Relaxed crystal structures

Ca15Ge7Si2O32 (P1), relaxed in r2SCAN:
{"group": "P1", "cell": {"a": 5.236, "b": 11.372, "c": 13.458, "alpha": 90.13, "beta": 89.98, "gamma": 89.97}, "sites": [["Ca", "1a", 0.993, 0.278, 0.125], ["Ca", "1a", 0.9862, 0.2778, 0.6274], ["Ca", "1a", -0.0001, 0.7201, 0.3782], ["Ca", "1a", 0.008, 0.7217, 0.8768], ["Ca", "1a", 0.4856, 0.2176, 0.3748], ["Ca", "1a", 0.4762, 0.2225, 0.8816], ["Ca", "1a", 0.4896, 0.784, 0.1277], ["Ca", "1a", 0.5017, 0.78, 0.6305], ["Ca", "1a", 0.994, 0.996, 0.2483], ["Ca", "1a", 0.9944, 0.9993, 0.5035], ["Ca", "1a", 0.0041, 0.0003, 0.7595], ["Ca", "1a", 0.4922, 0.4995, 0.0031], ["Ca", "1a", 0.4944, 0.5004, 0.2516], ["Ca", "1a", 0.4947, 0.4984, 0.5016], ["Ca", "1a", 0.4933, 0.4987, 0.7517], ["Ge", "1a", 0.9057, 0.0047, 1.0002], ["Si", "1a", 0.4072, 0.0937, 0.1246], ["Ge", "1a", 0.4259, 0.0954, 0.6294], ["Ge", "1a", 0.5635, 0.9038, 0.3773], ["Si", "1a", 0.5588, 0.901, 0.8735], ["Ge", "1a", 0.9252, 0.4015, 0.3761], ["Ge", "1a", 0.9228, 0.405, 0.877], ["Ge", "1a", 0.0603, 0.5974, 0.1276], ["Ge", "1a", 0.0638, 0.5948, 0.6266], ["O", "1a", 0.7262, 0.081, 0.1186], ["O", "1a", 0.7591, 0.0905, 0.6314], ["O", "1a", 0.2302, 0.907, 0.3767], ["O", "1a", 0.2566, 0.8901, 0.8653], ["O", "1a", 0.2584, 0.4049, 0.3757], ["O", "1a", 0.2559, 0.4081, 0.8773], ["O", "1a", 0.7273, 0.5966, 0.1264], ["O", "1a", 0.7307, 0.5929, 0.6272], ["O", "1a", 0.2011, 0.4548, 0.1278], ["O", "1a", 0.2053, 0.4522, 0.6261], ["O", "1a", 0.7836, 0.5443, 0.3765], ["O", "1a", 0.7797, 0.5473, 0.8775], ["O", "1a", 0.7106, 0.0452, 0.3765], ["O", "1a", 0.6692, 0.0389, 0.8797], ["O", "1a", 0.2883, 0.9606, 0.1269], ["O", "1a", 0.2805, 0.9536, 0.6298], ["O", "1a", 0.3069, 0.1754, 0.0342], ["O", "1a", 0.2909, 0.1553, 0.2261], ["O", "1a", 0.2814, 0.1624, 0.5249], ["O", "1a", 0.2772, 0.1643, 0.7326], ["O", "1a", 0.2094, 0.6644, 0.0241], ["O", "1a", 0.209, 0.6653, 0.231], ["O", "1a", 0.2124, 0.6632, 0.5238], ["O", "1a", 0.2111, 0.6615, 0.7306], ["O", "1a", 0.7092, 0.8342, 0.274], ["O", "1a", 0.7082, 0.8365, 0.4818], ["O", "1a", 0.7139, 0.8395, 0.7817], ["O", "1a", 0.6967, 0.8532, 0.9786], ["O", "1a", 0.7788, 0.3338, 0.2721], ["O", "1a", 0.7781, 0.3341, 0.4797], ["O", "1a", 0.7757, 0.3357, 0.7741], ["O", "1a", 0.7793, 0.3366, 0.9807]]}

Ca15Ge8SiO32 (P1), relaxed in r2SCAN:
{"group": "P1", "cell": {"a": 5.251, "b": 11.386, "c": 13.479, "alpha": 90.07, "beta": 89.83, "gamma": 89.92}, "sites": [["Ca", "1a", 0.993, 0.278, 0.125], ["Ca", "1a", 0.9859, 0.2792, 0.6266], ["Ca", "1a", 0.0006, 0.7206, 0.3776], ["Ca", "1a", 0.0035, 0.7196, 0.8765], ["Ca", "1a", 0.487, 0.2188, 0.3743], ["Ca", "1a", 0.4757, 0.2242, 0.8823], ["Ca", "1a", 0.4917, 0.7838, 0.1302], ["Ca", "1a", 0.4995, 0.7797, 0.6268], ["Ca", "1a", 0.997, 0.9977, 0.2475], ["Ca", "1a", 0.9953, 1.0004, 0.502], ["Ca", "1a", -0.0038, 0.0026, 0.7556], ["Ca", "1a", 0.4925, 0.4999, 0.003], ["Ca", "1a", 0.4947, 0.5002, 0.2512], ["Ca", "1a", 0.4944, 0.4987, 0.5011], ["Ca", "1a", 0.4928, 0.4993, 0.7511], ["Ge", "1a", 0.9153, 0.0043, 1.0021], ["Si", "1a", 0.4137, 0.0964, 0.1265], ["Ge", "1a", 0.4247, 0.0964, 0.6281], ["Ge", "1a", 0.5655, 0.905, 0.3765], ["Ge", "1a", 0.5498, 0.9012, 0.8743], ["Ge", "1a", 0.9254, 0.4029, 0.3758], ["Ge", "1a", 0.9222, 0.4054, 0.8764], ["Ge", "1a", 0.0614, 0.5977, 0.1271], ["Ge", "1a", 0.0632, 0.5952, 0.6264], ["O", "1a", 0.7312, 0.0878, 0.1216], ["O", "1a", 0.7572, 0.0923, 0.6292], ["O", "1a", 0.2329, 0.9077, 0.3763], ["O", "1a", 0.2258, 0.8946, 0.8669], ["O", "1a", 0.2578, 0.4061, 0.3758], ["O", "1a", 0.2545, 0.4093, 0.877], ["O", "1a", 0.7291, 0.5963, 0.1262], ["O", "1a", 0.7309, 0.5928, 0.6263], ["O", "1a", 0.2023, 0.4552, 0.1275], ["O", "1a", 0.2054, 0.4528, 0.626], ["O", "1a", 0.7829, 0.5454, 0.3762], ["O", "1a", 0.7773, 0.5473, 0.8767], ["O", "1a", 0.7117, 0.0462, 0.3758], ["O", "1a", 0.6891, 0.0457, 0.8838], ["O", "1a", 0.3025, 0.9623, 0.13], ["O", "1a", 0.2807, 0.9546, 0.6287], ["O", "1a", 0.3092, 0.1753, 0.0347], ["O", "1a", 0.2906, 0.1583, 0.2267], ["O", "1a", 0.2799, 0.1638, 0.5243], ["O", "1a", 0.2784, 0.1639, 0.7324], ["O", "1a", 0.2108, 0.6647, 0.0235], ["O", "1a", 0.209, 0.6652, 0.2304], ["O", "1a", 0.2116, 0.6633, 0.5234], ["O", "1a", 0.2102, 0.6618, 0.7301], ["O", "1a", 0.7134, 0.8348, 0.2742], ["O", "1a", 0.7099, 0.8378, 0.4809], ["O", "1a", 0.7157, 0.8366, 0.7751], ["O", "1a", 0.7089, 0.8511, 0.9845], ["O", "1a", 0.7795, 0.3353, 0.2723], ["O", "1a", 0.7782, 0.3354, 0.4795], ["O", "1a", 0.776, 0.3364, 0.7737], ["O", "1a", 0.7792, 0.3376, 0.9803]]}

Ca15Ge8SiO32 (P1), relaxed in r2SCANh:
{"group": "P1", "cell": {"a": 5.241, "b": 11.39, "c": 13.441, "alpha": 90.19, "beta": 90.19, "gamma": 90.07}, "sites": [["Ca", "1a", 0.993, 0.278, 0.125], ["Ca", "1a", 0.9906, 0.2755, 0.627], ["Ca", "1a", 0.0018, 0.7172, 0.3781], ["Ca", "1a", 0.0142, 0.7185, 0.876], ["Ca", "1a", 0.4879, 0.2155, 0.3764], ["Ca", "1a", 0.4838, 0.2219, 0.8779], ["Ca", "1a", 0.496, 0.7787, 0.1271], ["Ca", "1a", 0.5048, 0.7777, 0.6306], ["Ca", "1a", 0.9953, 0.9912, 0.2497], ["Ca", "1a", 0.9963, 0.9966, 0.5037], ["Ca", "1a", 0.0104, 0.9978, 0.7599], ["Ca", "1a", 0.4951, 0.4953, 0.0027], ["Ca", "1a", 0.4962, 0.498, 0.2518], ["Ca", "1a", 0.4978, 0.4963, 0.5013], ["Ca", "1a", 0.4979, 0.4974, 0.751], ["Ge", "1a", 0.9167, 0.0016, 0.997], ["Ge", "1a", 0.4102, 0.0908, 0.1226], ["Ge", "1a", 0.4296, 0.0926, 0.629], ["Ge", "1a", 0.5643, 0.9006, 0.3779], ["Si", "1a", 0.5654, 0.8986, 0.8726], ["Ge", "1a", 0.9272, 0.3992, 0.3759], ["Ge", "1a", 0.9276, 0.4038, 0.8761], ["Ge", "1a", 0.064, 0.5946, 0.1272], ["Ge", "1a", 0.0676, 0.5921, 0.6258], ["O", "1a", 0.7501, 0.0741, 0.1142], ["O", "1a", 0.7615, 0.0882, 0.6314], ["O", "1a", 0.2325, 0.9033, 0.3778], ["O", "1a", 0.2653, 0.8843, 0.8634], ["O", "1a", 0.259, 0.4027, 0.3758], ["O", "1a", 0.2591, 0.4071, 0.8754], ["O", "1a", 0.7321, 0.593, 0.1261], ["O", "1a", 0.7357, 0.591, 0.6266], ["O", "1a", 0.204, 0.4529, 0.1278], ["O", "1a", 0.2082, 0.4503, 0.6253], ["O", "1a", 0.7869, 0.5413, 0.3766], ["O", "1a", 0.7838, 0.5451, 0.8773], ["O", "1a", 0.7096, 0.0416, 0.3763], ["O", "1a", 0.669, 0.0366, 0.8786], ["O", "1a", 0.2778, 0.9495, 0.1259], ["O", "1a", 0.2848, 0.9515, 0.6297], ["O", "1a", 0.3067, 0.1844, 0.0297], ["O", "1a", 0.2786, 0.1545, 0.2311], ["O", "1a", 0.2846, 0.1591, 0.5249], ["O", "1a", 0.2812, 0.1618, 0.7314], ["O", "1a", 0.2131, 0.6604, 0.024], ["O", "1a", 0.2114, 0.6621, 0.2307], ["O", "1a", 0.2154, 0.6602, 0.5235], ["O", "1a", 0.2153, 0.6585, 0.7296], ["O", "1a", 0.7082, 0.8312, 0.2748], ["O", "1a", 0.7107, 0.8343, 0.482], ["O", "1a", 0.7222, 0.8374, 0.7817], ["O", "1a", 0.7056, 0.8534, 0.9784], ["O", "1a", 0.7788, 0.3323, 0.2721], ["O", "1a", 0.7815, 0.3322, 0.4793], ["O", "1a", 0.7806, 0.3351, 0.7731], ["O", "1a", 0.7848, 0.3357, 0.9793]]}

Ca15Ge8SiO32 (P1), relaxed in r2SCAN:
{"group": "P1", "cell": {"a": 5.241, "b": 11.224, "c": 13.694, "alpha": 89.94, "beta": 90.32, "gamma": 89.64}, "sites": [["Ge", "1a", 0.09, 0.278, 0.121], ["Ca", "1a", 1.0704, 0.2696, 0.6426], ["Ca", "1a", 0.0844, 0.7102, 0.3899], ["Ca", "1a", 0.0898, 0.7114, 0.892], ["Ca", "1a", 0.5626, 0.2096, 0.3952], ["Ca", "1a", 0.5741, 0.2088, 0.8931], ["Ca", "1a", 0.5802, 0.7757, 0.1449], ["Ca", "1a", 0.588, 0.7704, 0.6421], ["Ca", "1a", 0.0603, -0.0104, 0.0209], ["Ca", "1a", 0.0588, 0.0046, 0.2675], ["Ca", "1a", 0.0775, -0.0136, 0.519], ["Ca", "1a", 0.0759, -0.01, 0.7691], ["Ca", "1a", 0.5905, 0.4932, 0.0153], ["Ca", "1a", 0.5803, 0.4782, 0.2672], ["Ca", "1a", 0.5742, 0.4939, 0.5174], ["Ca", "1a", 0.5848, 0.4905, 0.7655], ["Si", "1a", 0.492, 0.0817, 0.1475], ["Ge", "1a", 0.507, 0.0858, 0.6451], ["Ge", "1a", 0.6431, 0.8942, 0.3932], ["Ge", "1a", 0.6435, 0.8915, 0.893], ["Ge", "1a", 1.0017, 0.3943, 0.3991], ["Ge", "1a", 1.026, 0.3939, 0.8882], ["Ge", "1a", 0.1466, 0.5809, 0.1397], ["Ge", "1a", 0.1479, 0.588, 0.6435], ["O", "1a", 0.7941, 0.0574, 0.1374], ["O", "1a", 0.8397, 0.0804, 0.6445], ["O", "1a", 0.3098, 0.8987, 0.3913], ["O", "1a", 0.3109, 0.8991, 0.895], ["O", "1a", 0.3347, 0.4, 0.3958], ["O", "1a", 0.3578, 0.3978, 0.8911], ["O", "1a", 0.8149, 0.5776, 0.1418], ["O", "1a", 0.8155, 0.5835, 0.6442], ["O", "1a", 0.289, 0.4316, 0.1317], ["O", "1a", 0.2943, 0.4443, 0.6444], ["O", "1a", 0.8555, 0.5389, 0.393], ["O", "1a", 0.8735, 0.535, 0.8918], ["O", "1a", 0.7901, 0.0366, 0.3981], ["O", "1a", 0.787, 0.0354, 0.893], ["O", "1a", 0.3434, 0.9514, 0.141], ["O", "1a", 0.3614, 0.9427, 0.6459], ["O", "1a", 0.364, 0.1638, 0.0546], ["O", "1a", 0.3926, 0.1417, 0.2482], ["O", "1a", 0.3576, 0.1538, 0.5433], ["O", "1a", 0.3656, 0.1544, 0.7486], ["O", "1a", 0.2948, 0.6501, 0.0392], ["O", "1a", 0.2953, 0.6436, 0.2425], ["O", "1a", 0.2882, 0.6577, 0.5414], ["O", "1a", 0.2952, 0.6551, 0.7465], ["O", "1a", 0.7883, 0.827, 0.2903], ["O", "1a", 0.7889, 0.823, 0.4951], ["O", "1a", 0.7909, 0.8245, 0.7907], ["O", "1a", 0.7885, 0.8204, 0.9946], ["O", "1a", 0.8488, 0.3207, 0.3033], ["O", "1a", 0.8597, 0.3317, 0.5045], ["O", "1a", 0.8687, 0.3226, 0.7911], ["O", "1a", 0.9011, 0.3221, 0.9941]]}
